Relaxed point defects in LaSeF (P63/mmc)

Each is one defect in a periodic cell, named by the atoms that it adds and removes. Nearby atoms may have rearranged, and its site needn't be the most stable one. Unless it was free, the lattice is the bulk crystal's, which may come from another functional.

Se in place of one La atom (F16La15Se17, charge -2, atomic moments summing to 0.7 μB), loosely relaxed in r2SCAN:
48
Lattice="-6.3344 -3.6571 -8.2473 -6.3344 -3.6571 8.2473 -10.5573 3.6571 0" pbc="T T T"
La -14.788 -1.201 -6.263
F -8.586 -2.516 -6.205
F -12.658 -2.429 -6.222
La -10.489 -1.23 -6.208
Se -5.775 -1.38 -4.631
Se -17.027 -0.208 -4.156
Se -10.609 -3.672 -4.123
Se -12.69 0 -4.146
Se -8.514 0.033 -4.087
La -10.564 -6.08 -2.05
La -16.887 -2.485 -2.069
La -12.693 -2.433 -2.059
La -8.509 -2.442 -2.06
La -4.304 -2.432 -2.136
F -19.013 -1.232 -2.053
F -14.797 -1.196 -2.125
F -10.594 -1.196 -2.087
F -2.194 -1.194 -2.138
La -10.612 1.252 -2.109
F -12.663 -4.862 -2.03
F -6.419 -1.215 -1.843
Se -18.958 -3.719 -0.082
Se -14.845 -3.608 -0.065
Se -10.495 -3.598 -0.078
Se -12.716 0.045 -0.084
Se -4.258 0.001 -0.055
Se -10.569 3.561 -0.089
Se -16.874 -0.037 -0.023
Se -8.473 0.058 -0.03
F -20.878 -2.56 1.894
La -10.61 -1.195 1.911
La -8.442 -4.871 1.95
F -8.406 -2.406 1.954
F -4.237 -2.438 2.017
F -12.669 -2.259 2.018
La -14.739 -1.261 2.033
La -6.342 -1.21 2.044
La -2.132 -1.172 1.982
F -10.583 1.22 2.02
F -16.898 -2.442 2.056
Se -10.363 -3.366 4.02
Se -6.355 -3.628 4.097
Se -12.696 0.035 4.107
Se -8.435 -0.014 4.091
La -12.71 -2.419 6.136
F -10.565 -1.257 6.138
F -14.775 -1.193 6.139
La -8.398 -2.409 6.29

Se in place of one La atom (F16La15Se17, charge -4, atomic moments summing to 0.7 μB), loosely relaxed in r2SCAN:
48
Lattice="-6.3344 -3.6571 -8.2473 -6.3344 -3.6571 8.2473 -10.5573 3.6571 0" pbc="T T T"
F -12.689 -2.464 -6.172
F -8.62 -2.503 -6.181
La -10.573 -1.268 -6.22
La -14.816 -1.207 -6.166
Se -16.866 -0.135 -4.099
Se -10.625 -3.692 -4.03
Se -12.653 -0.094 -4.044
Se -8.987 -0.166 -3.926
La -4.227 -2.425 -2.189
F -6.354 -1.259 -2.218
La -16.865 -2.478 -2.12
La -8.456 -2.515 -2.053
F -18.969 -1.314 -2.14
F -2.079 -1.172 -2.099
La -21.094 -2.492 -2.017
F -14.73 -1.235 -2.006
F -12.644 -4.878 -1.92
La -10.609 1.226 -1.932
La -12.678 -2.477 -1.745
F -10.667 -1.264 -1.71
Se -18.987 -3.733 -0.054
Se -15.008 -3.689 -0.065
Se -4.311 -0.006 -0.065
Se -10.248 -3.839 -0.039
Se -8.399 -0.052 0.001
Se -16.847 0.007 -0.034
Se -12.855 0.422 -0.031
Se -10.496 3.584 -0.004
F -12.482 -2.154 0.643
F -8.39 -2.452 2.026
F -16.875 -2.441 2.042
La -10.621 -1.426 1.987
La -14.686 -1.282 1.966
F -10.536 1.088 2.026
F -20.933 -2.566 2.128
F -4.227 -2.401 2.099
La -18.993 -1.291 2.072
La -6.322 -1.246 2.076
La -2.063 -1.135 2.081
Se -12.945 -3.456 3.098
Se -12.659 0.05 4.022
Se -16.805 -0.002 4.124
Se -8.393 -0.037 4.143
Se -10.131 -3.602 4.177
La -12.664 -2.517 5.944
F -14.728 -1.273 6.123
F -10.6 -1.258 6.075
La -8.409 -2.427 6.265

La in place of one F atom (F15La17Se16, charge +2), relaxed in r2SCAN:
48
Lattice="-6.3344 -3.6571 -8.2473 -6.3344 -3.6571 8.2473 -10.5573 3.6571 0" pbc="T T T"
F -12.661 -2.413 -6.137
F -8.139 -2.257 -6.107
La -14.783 -1.225 -6.133
La -10.556 -1.203 -6.139
La -6.35 -1.221 -4.513
Se -14.75 -3.68 -4.067
Se -10.517 -3.624 -4.12
Se -12.743 0.054 -4.124
Se -16.878 -0.295 -3.975
Se -8.704 0.161 -3.97
La -21.029 -2.504 -2.214
La -12.683 -2.334 -2.21
La -16.938 -2.472 -1.995
La -8.456 -2.442 -1.974
F -19.024 -1.258 -2.049
F -14.772 -1.234 -2.003
F -10.606 -1.216 -2.04
La -10.619 1.192 -1.992
F -12.687 2.422 -1.966
F -12.612 -4.847 -1.763
La -14.724 1.161 -1.835
Se -6.334 -3.601 0.032
Se -14.994 -3.534 -0.029
Se -10.303 -3.508 -0.025
Se -8.41 -0.029 0.033
Se -10.565 3.394 -0.019
Se -19.094 -3.591 0.107
Se -12.674 -0.101 0.111
Se -4.186 0.02 0.083
La -12.63 -4.863 0.692
La -8.444 -4.851 2.119
F -12.667 -2.811 2.147
F -16.913 -2.408 2.096
F -8.425 -2.426 2.131
La -14.785 -1.22 2.109
La -10.537 -1.234 2.115
La -6.324 -1.212 2.101
F -14.757 1.214 2.13
F -10.548 1.174 2.114
La -12.655 2.421 2.117
F -10.874 -5.908 2.153
Se -12.66 -0.101 4.13
Se -6.341 -3.623 4.181
Se -10.327 -3.523 4.286
La -8.468 -2.452 6.191
F -14.787 -1.202 6.252
F -10.582 -1.227 6.284
La -12.694 -2.359 6.41

La in place of one F atom (F15La17Se16, charge +4), loosely relaxed in r2SCAN:
48
Lattice="-6.3344 -3.6571 -8.2473 -6.3344 -3.6571 8.2473 -10.5573 3.6571 0" pbc="T T T"
F -12.662 -2.427 -6.327
La -10.565 -1.211 -6.261
F -8.521 -2.486 -6.221
La -14.742 -1.197 -6.211
Se -10.671 -3.719 -4.203
Se -12.543 -0.072 -4.187
Se -6.344 -3.49 -3.991
Se -8.324 -0.099 -3.991
La -10.696 -6.099 -2.099
F -12.743 -4.92 -2.081
La -8.987 -2.748 -2.068
La -12.748 -2.559 -2.084
La -16.862 -2.309 -2.102
F -19.102 -1.339 -2.098
F -14.725 -1.289 -2.083
F -10.717 -1.247 -2.068
La -6.347 -1.222 -2.111
La -14.206 0.963 -2.07
La -10.432 1.177 -2.068
F -12.462 2.449 -2.088
Se -6.35 -3.492 -0.186
Se -8.301 -0.089 -0.185
Se -4.339 -0.082 -0.208
Se -10.676 -3.732 0.04
Se -14.798 -3.64 0.019
Se -18.998 -3.5 0.024
Se -12.544 -0.06 0.035
Se -10.548 3.644 0.013
F -14.774 1.216 1.94
La -12.714 -4.898 1.976
F -8.52 -2.476 2.048
F -16.854 -2.413 2.042
La -14.767 -1.213 2.048
F -10.498 1.25 2.04
La -12.659 2.424 1.989
F -12.669 -2.435 2.143
La -19.003 -1.224 2.097
La -10.564 -1.209 2.097
La -6.369 -1.242 2.092
F -21.104 -2.438 2.158
Se -16.889 -0.016 4.063
Se -8.451 0.011 4.064
Se -12.653 0.129 4.053
Se -10.678 -3.715 4.284
La -8.453 -2.442 6.172
La -12.603 -1.817 6.192
F -14.813 -1.135 6.16
F -10.445 -1.047 6.173

La in place of one F atom (F15La17Se16, charge -2), loosely relaxed in r2SCAN:
48
Lattice="-6.3344 -3.6571 -8.2473 -6.3344 -3.6571 8.2473 -10.5573 3.6571 0" pbc="T T T"
F -12.674 -2.429 -6.167
F -8.422 -2.423 -6.171
La -14.8 -1.215 -6.175
La -10.564 -1.214 -6.173
Se -16.897 -0.24 -4.292
Se -14.761 -3.658 -4.128
Se -10.559 -3.655 -4.101
Se -12.694 0.003 -4.114
La -6.315 -1.214 -3.205
F -12.667 -4.877 -2.073
La -21.09 -2.451 -2.117
La -16.9 -2.453 -2.11
La -12.66 -2.415 -2.118
F -18.971 -1.246 -2.06
F -14.812 -1.245 -2.067
F -10.545 -1.177 -2.057
F -2.113 -1.186 -2.058
La -10.567 1.219 -2.126
La -8.388 -2.411 -1.692
La -4.248 -2.426 -1.679
Se -14.802 -3.648 -0.064
Se -10.584 -3.676 -0.045
Se -19.032 -3.614 0.015
Se -12.623 -0.042 0.007
Se -16.89 -0.062 0.111
Se -8.465 0.043 0.112
Se -4.175 0.031 0.134
La -12.687 -4.88 1.797
F -10.581 -6.086 2.043
F -16.947 -2.451 2.019
F -12.67 -2.461 2.03
F -8.393 -2.409 1.969
La -14.783 -1.227 2.036
F -10.573 1.188 2.009
La -8.448 -4.871 2.06
La -10.553 -1.221 2.051
La -6.314 -1.202 2.126
F -14.781 1.215 2.067
La -12.671 2.432 2.075
Se -14.981 -3.532 3.941
Se -10.336 -3.515 3.938
Se -6.333 -3.639 4.119
Se -12.68 -0.025 4.116
La -8.457 -2.444 6.141
F -14.817 -1.233 6.174
F -10.533 -1.235 6.186
La -12.673 -2.47 6.553
Se -16.892 -0.025 8.185

La in place of one F atom (F15La17Se16, charge +3, atomic moments summing to 0.4 μB), relaxed in r2SCAN:
48
Lattice="-6.3344 -3.6571 -8.2473 -6.3344 -3.6571 8.2473 -10.5573 3.6571 0" pbc="T T T"
F -12.66 -2.407 -6.14
F -8.1 -2.233 -6.126
La -14.786 -1.227 -6.125
La -10.559 -1.197 -6.136
La -6.354 -1.213 -4.576
Se -14.756 -3.68 -4.068
Se -10.507 -3.619 -4.126
Se -12.749 0.06 -4.119
Se -16.879 -0.259 -3.943
Se -8.68 0.149 -3.942
La -21.029 -2.512 -2.25
La -12.687 -2.335 -2.23
F -19.031 -1.259 -2.055
La -16.934 -2.463 -1.994
La -8.496 -2.467 -1.952
F -14.766 -1.228 -2.002
F -10.606 -1.223 -2.046
La -10.61 1.191 -1.99
F -12.678 2.415 -1.962
F -12.61 -4.851 -1.787
La -14.675 1.14 -1.797
Se -6.34 -3.586 0.025
Se -15.002 -3.527 -0.032
Se -10.306 -3.508 -0.016
Se -8.397 -0.041 0.028
Se -10.565 3.383 -0.021
Se -19.1 -3.579 0.111
Se -12.658 -0.112 0.11
Se -4.189 0.015 0.082
La -12.63 -4.868 0.606
F -10.92 -5.875 2.134
La -8.442 -4.849 2.131
F -12.662 -2.866 2.129
F -16.91 -2.409 2.105
La -14.793 -1.22 2.111
La -10.529 -1.23 2.126
La -6.326 -1.214 2.106
F -14.751 1.211 2.125
F -10.545 1.183 2.128
La -12.651 2.42 2.117
F -8.441 -2.436 2.154
Se -12.656 -0.118 4.127
Se -6.345 -3.629 4.178
Se -10.363 -3.549 4.331
La -8.478 -2.457 6.183
F -14.781 -1.201 6.253
F -10.584 -1.215 6.291
La -12.689 -2.303 6.466

La in place of one F atom (F15La17Se16, charge -1, atomic moments summing to 0.6 μB), relaxed in r2SCAN:
48
Lattice="-6.3344 -3.6571 -8.2473 -6.3344 -3.6571 8.2473 -10.5573 3.6571 0" pbc="T T T"
F -12.681 -2.424 -6.152
F -8.428 -2.423 -6.186
La -14.795 -1.211 -6.179
La -10.572 -1.22 -6.162
Se -16.931 -0.26 -4.276
Se -14.769 -3.655 -4.129
Se -10.55 -3.656 -4.099
Se -12.691 0.012 -4.102
La -6.257 -1.263 -3.252
F -12.665 -4.874 -2.061
La -21.107 -2.46 -2.126
La -16.883 -2.438 -2.097
La -12.661 -2.418 -2.13
F -14.804 -1.234 -2.064
F -10.547 -1.194 -2.05
La -10.572 1.216 -2.112
F -18.987 -1.268 -2.048
F -2.113 -1.191 -2.043
La -8.435 -2.5 -1.755
La -14.778 1.204 -1.642
Se -14.819 -3.628 -0.062
Se -10.566 -3.672 -0.04
Se -19.041 -3.619 0.027
Se -12.623 -0.047 0.017
Se -8.413 0.013 0.049
Se -16.914 -0.045 0.114
Se -4.22 0.036 0.114
La -12.713 -4.87 1.72
F -16.941 -2.456 2.04
F -12.665 -2.463 2.031
F -8.409 -2.411 1.991
La -14.787 -1.225 2.036
La -10.551 -1.207 2.041
F -10.558 1.192 1.989
F -10.603 -6.069 2.079
La -8.45 -4.869 2.085
La -6.328 -1.201 2.123
La -2.127 -1.223 2.059
F -14.786 1.214 2.062
Se -14.938 -3.546 3.983
Se -10.348 -3.463 3.995
Se -6.335 -3.648 4.123
Se -12.671 -0.021 4.115
La -8.439 -2.444 6.158
F -14.804 -1.23 6.178
F -10.525 -1.206 6.21
La -12.638 -2.365 6.463
Se -16.883 -0.039 8.184

La in place of one Se atom (F16La17Se15, charge +3), loosely relaxed in r2SCAN:
48
Lattice="-6.3344 -3.6571 -8.2473 -6.3344 -3.6571 8.2473 -10.5573 3.6571 0" pbc="T T T"
F -7.39 -2.789 -7.012
La -10.674 -1.18 -6.296
F -12.665 -2.536 -6.168
La -14.681 -1.419 -5.737
Se -10.484 -3.436 -4.271
Se -8.596 0.039 -4.067
Se -17.01 -0.073 -4.023
Se -12.737 0.059 -4.005
F -8.536 -4.926 -2.052
La -10.64 1.036 -2.113
La -16.972 -2.467 -1.987
La -12.747 -2.533 -1.951
La -8.52 -2.496 -1.976
La -4.402 -2.527 -1.989
F -10.653 -1.362 -1.984
F -14.83 -1.308 -2.021
F -6.446 -1.214 -2.025
F -12.613 -5.309 -1.925
F -1.002 -0.569 -1.142
La -11.754 -6.75 -0.153
Se -19.245 -3.702 0.044
Se -14.817 -3.749 0.04
Se -6.412 -3.7 0.015
Se -4.193 -0.06 0.007
Se -12.713 0.035 -0.016
Se -8.542 -0.003 0.043
Se -10.712 -3.835 0.052
F -10.329 2.324 1.166
F -21.43 -2.624 2.033
F -17.003 -2.481 1.986
F -8.512 -2.512 2.017
La -10.574 -1.372 2
La -14.899 -1.255 1.976
La -6.4 -1.297 1.979
La -12.666 2.405 1.971
La -8.561 -4.939 2.063
F -12.771 -2.374 2.094
F -14.822 1.184 2.271
La -12.746 -4.672 2.52
Se -17.057 -0.115 4.006
Se -12.413 -0.043 3.964
Se -8.473 -0.13 4.197
Se -10.521 -3.767 4.253
La -14.604 1.289 5.195
La -8.64 -2.414 6.108
La -12.78 -2.449 6.293
F -10.722 -1.23 6.282
F -15.143 -0.95 6.371

La in place of one Se atom (F16La17Se15, charge +5), loosely relaxed in r2SCAN:
48
Lattice="-6.3344 -3.6571 -8.2473 -6.3344 -3.6571 8.2473 -10.5573 3.6571 0" pbc="T T T"
F -8.132 -2.818 -6.32
F -12.5 -2.431 -6.3
La -10.443 -1.211 -6.317
La -14.624 -1.26 -6.134
La -19.103 -1.289 -4.956
Se -12.705 0.056 -4.253
Se -14.76 -3.508 -4.191
Se -16.662 0.115 -4.016
Se -10.85 -3.648 -3.928
La -10.459 1.015 -2.607
F -18.971 -1.221 -2.421
F -10.473 -1.273 -2.106
La -14.675 1.267 -2.066
F -12.337 2.605 -2.053
F -14.698 -1.164 -1.986
F -6.236 -1.203 -1.982
La -21.148 -2.47 -1.852
La -16.783 -2.389 -1.948
La -8.337 -2.394 -1.945
La -12.649 -2.307 -1.936
F -12.95 -6.001 -1.2
Se -12.475 0.147 -0.105
Se -3.972 0.066 -0.107
Se -14.679 -3.685 -0.028
Se -10.492 -3.725 0.017
Se -19.004 -3.591 0.011
Se -16.808 0.025 -0.004
Se -8.413 0.075 -0.029
La -11.557 3.056 0.148
F -22.269 -3.122 1.073
La -10.481 -1.156 1.94
F -10.708 1.65 1.927
F -12.568 -2.316 1.963
La -6.213 -1.198 1.981
La -18.795 -1.117 2.002
La -14.686 -1.13 1.985
La -12.594 -4.733 2.114
F -16.762 -2.452 2.074
F -8.379 -2.348 2.061
F -14.572 1.331 2.08
Se -10.499 -3.745 3.992
Se -16.741 0.073 4.023
Se -14.628 -3.75 4.056
Se -12.788 -0.283 4.314
La -8.55 -2.277 5.658
F -10.546 -1.141 6.141
La -12.523 -2.516 6.305
F -15.886 -0.927 7.037

La in place of one Se atom (F16La17Se15, charge -1), relaxed in r2SCAN:
48
Lattice="-6.3344 -3.6571 -8.2473 -6.3344 -3.6571 8.2473 -10.5573 3.6571 0" pbc="T T T"
F -8.121 -2.599 -6.472
La -10.487 -1.242 -6.28
F -12.584 -2.467 -6.183
La -14.649 -1.298 -5.994
Se -10.599 -3.57 -4.131
Se -16.865 0.011 -4.065
Se -12.711 0.072 -4.13
La -20.975 -2.366 -2.293
La -10.599 1.045 -2.228
F -10.581 -1.316 -2.067
F -18.933 -1.187 -2.085
F -14.746 -1.229 -2.05
La -12.691 -2.518 -1.986
La -16.859 -2.425 -2.021
La -8.418 -2.428 -2.027
La -4.202 -2.425 -2.015
F -6.327 -1.189 -2.044
F -12.654 -5.207 -1.783
F -12.341 2.62 -1.741
La -12.669 -7.312 -0.001
Se -19.019 -3.658 0.006
Se -14.773 -3.672 0
Se -10.546 -3.654 -0.001
Se -16.894 -0.005 -0.003
Se -12.677 -0.008 -0.004
Se -8.454 0.013 -0.009
Se -4.209 -0.006 -0.015
F -10.873 -6.276 1.739
F -10.568 1.552 1.774
F -16.902 -2.473 2.033
F -8.478 -2.434 2.04
La -19.03 -1.242 2.005
La -14.81 -1.234 2.022
La -6.365 -1.238 2.015
La -10.528 -1.143 1.975
F -4.289 -2.475 2.074
F -12.643 -2.344 2.06
La -12.629 -4.706 2.216
La -2.249 -1.288 2.272
Se -14.781 -3.659 4.119
Se -10.513 -3.734 4.123
Se -6.363 -3.672 4.053
Se -12.611 -0.086 4.112
Se -8.448 -0.001 4.117
La -8.572 -2.364 5.993
F -10.64 -1.195 6.176
La -12.738 -2.418 6.273
F -15.104 -1.058 6.461

La in place of one Se atom (F16La17Se15, charge +4, atomic moments summing to 0.6 μB), loosely relaxed in r2SCAN:
48
Lattice="-6.3344 -3.6571 -8.2473 -6.3344 -3.6571 8.2473 -10.5573 3.6571 0" pbc="T T T"
F -8.167 -2.645 -6.332
F -12.498 -2.437 -6.301
La -10.415 -1.245 -6.302
La -14.601 -1.272 -6.143
La -8.633 -4.984 -5.137
Se -14.729 -3.531 -4.177
Se -12.696 0.063 -4.249
Se -16.696 0.1 -4.055
Se -10.854 -3.625 -3.937
La -10.458 1.038 -2.546
F -18.955 -1.201 -2.364
F -10.468 -1.263 -2.092
La -14.682 1.257 -2.068
La -16.816 -2.384 -1.997
La -8.335 -2.417 -1.99
F -14.713 -1.164 -2.006
F -6.232 -1.206 -1.994
F -12.345 2.605 -2.005
La -21.105 -2.455 -1.934
La -12.642 -2.293 -1.928
F -12.914 -5.976 -1.187
Se -3.979 0.035 -0.063
Se -12.505 0.159 -0.072
Se -14.689 -3.661 -0.042
Se -10.492 -3.715 0.017
Se -18.999 -3.591 0.016
Se -16.83 0.014 -0.018
Se -8.391 0.055 -0.043
La -11.514 3.08 0.213
F -22.223 -3.1 1.108
La -10.496 -1.111 1.949
F -10.576 1.523 1.926
F -12.571 -2.315 1.964
La -14.712 -1.177 1.987
La -6.261 -1.206 1.981
La -18.797 -1.125 1.987
La -12.598 -4.712 2.104
F -16.769 -2.471 2.073
F -8.402 -2.351 2.058
F -14.7 1.253 2.065
Se -10.492 -3.731 4.005
Se -16.77 0.059 4.029
Se -14.62 -3.707 4.078
Se -12.759 -0.29 4.299
La -8.526 -2.282 5.71
F -10.537 -1.154 6.157
La -12.524 -2.502 6.322
F -15.841 -0.915 7.043
